Relaxed structures: Mg3AlB8

In Mg3AlB8, every Mg atom was replaced by Ag, Cd or Ta. Each began in the structure of Mg3AlB8, and the atoms and the lattice relaxed within its symmetry.

Mg3AlB8 (P6/mmm), relaxed in LDA (Quantum ESPRESSO):
{"group": "P6/mmm", "cell": {"a": 3.021, "c": 13.572}, "sites": [["Al", "1b", 0, 0, 0.5], ["B", "4h", "1/3", "2/3", 0.1274], ["B", "4h", "1/3", "2/3", 0.3854], ["Mg", "1a", 0, 0, 0], ["Mg", "2e", 0, 0, 0.2526]]}

Mg3AlB8 (P6/mmm), relaxed in OFR2 (VASP):
{"group": "P6/mmm", "cell": {"a": 3.054, "c": 13.741}, "sites": [["Al", "1b", 0, 0, 0.5], ["B", "4h", "1/3", "2/3", 0.1274], ["B", "4h", "1/3", "2/3", 0.3851], ["Mg", "1a", 0, 0, 0], ["Mg", "2e", 0, 0, 0.2524]]}

Ag3AlB8 (P6/mmm), unstable to distortion according to a learned potential, relaxed in LDA (Quantum ESPRESSO):
{"group": "P6/mmm", "cell": {"a": 2.993, "c": 14.749}, "sites": [["Ag", "1a", 0, 0, 0], ["Ag", "2e", 0, 0, 0.2655], ["Al", "1b", 0, 0, 0.5], ["B", "4h", "1/3", "2/3", 0.1324], ["B", "4h", "1/3", "2/3", 0.3971]]}

Cd3AlB8 (P6/mmm), unstable to distortion according to a learned potential, relaxed in r2SCAN (VASP):
{"group": "P6/mmm", "cell": {"a": 3.082, "c": 15.417}, "sites": [["Al", "1b", 0, 0, 0.5], ["B", "4h", "1/3", "2/3", 0.1324], ["B", "4h", "1/3", "2/3", 0.4009], ["Cd", "1a", 0, 0, 0], ["Cd", "2e", 0, 0, 0.2637]]}

Cd3AlB8 (P6/mmm), unstable to distortion according to a learned potential, relaxed in PBEsol (VASP):
{"group": "P6/mmm", "cell": {"a": 3.091, "c": 14.903}, "sites": [["Al", "1b", 0, 0, 0.5], ["B", "4h", "1/3", "2/3", 0.1303], ["B", "4h", "1/3", "2/3", 0.3971], ["Cd", "1a", 0, 0, 0], ["Cd", "2e", 0, 0, 0.2603]]}

Cd3AlB8 (P6/mmm), unstable to distortion according to a learned potential, relaxed in LDA (Quantum ESPRESSO):
{"group": "P6/mmm", "cell": {"a": 3.066, "c": 14.716}, "sites": [["Al", "1b", 0, 0, 0.5], ["B", "4h", "1/3", "2/3", 0.1302], ["B", "4h", "1/3", "2/3", 0.3966], ["Cd", "1a", 0, 0, 0], ["Cd", "2e", 0, 0, 0.26]]}

Ta3AlB8 (P6/mmm), relaxed in LDA (Quantum ESPRESSO):
{"group": "P6/mmm", "cell": {"a": 3.021, "c": 13.316}, "sites": [["Al", "1b", 0, 0, 0.5], ["B", "4h", "1/3", "2/3", 0.1242], ["B", "4h", "1/3", "2/3", 0.3783], ["Ta", "1a", 0, 0, 0], ["Ta", "2e", 0, 0, 0.2457]]}

Ta3AlB8 (P6/mmm), relaxed in OFR2 (VASP):
{"group": "P6/mmm", "cell": {"a": 3.048, "c": 13.48}, "sites": [["Al", "1b", 0, 0, 0.5], ["B", "4h", "1/3", "2/3", 0.1239], ["B", "4h", "1/3", "2/3", 0.3783], ["Ta", "1a", 0, 0, 0], ["Ta", "2e", 0, 0, 0.2448]]}

Ta3AlB8 (P6/mmm), held on the lattice of Mg3AlB8, relaxed in r2SCAN (VASP):
{"group": "P6/mmm", "cell": {"a": 3.047, "c": 13.735}, "sites": [["Al", "1b", 0, 0, 0.5], ["B", "4h", "1/3", "2/3", 0.1242], ["B", "4h", "1/3", "2/3", 0.3793], ["Ta", "1a", 0, 0, 0], ["Ta", "2e", 0, 0, 0.246]]}

Ta3AlB8 (P6/mmm), held on the lattice of Mg3AlB8, relaxed in PBEsol (VASP):
{"group": "P6/mmm", "cell": {"a": 3.046, "c": 13.716}, "sites": [["Al", "1b", 0, 0, 0.5], ["B", "4h", "1/3", "2/3", 0.1238], ["B", "4h", "1/3", "2/3", 0.3768], ["Ta", "1a", 0, 0, 0], ["Ta", "2e", 0, 0, 0.2452]]}

Ta3AlB8 (P6/mmm), held on the lattice of Mg3AlB8, relaxed in LDA (Quantum ESPRESSO):
{"group": "P6/mmm", "cell": {"a": 3.02, "c": 13.576}, "sites": [["Al", "1b", 0, 0, 0.5], ["B", "4h", "1/3", "2/3", 0.124], ["B", "4h", "1/3", "2/3", 0.3774], ["Ta", "1a", 0, 0, 0], ["Ta", "2e", 0, 0, 0.2457]]}
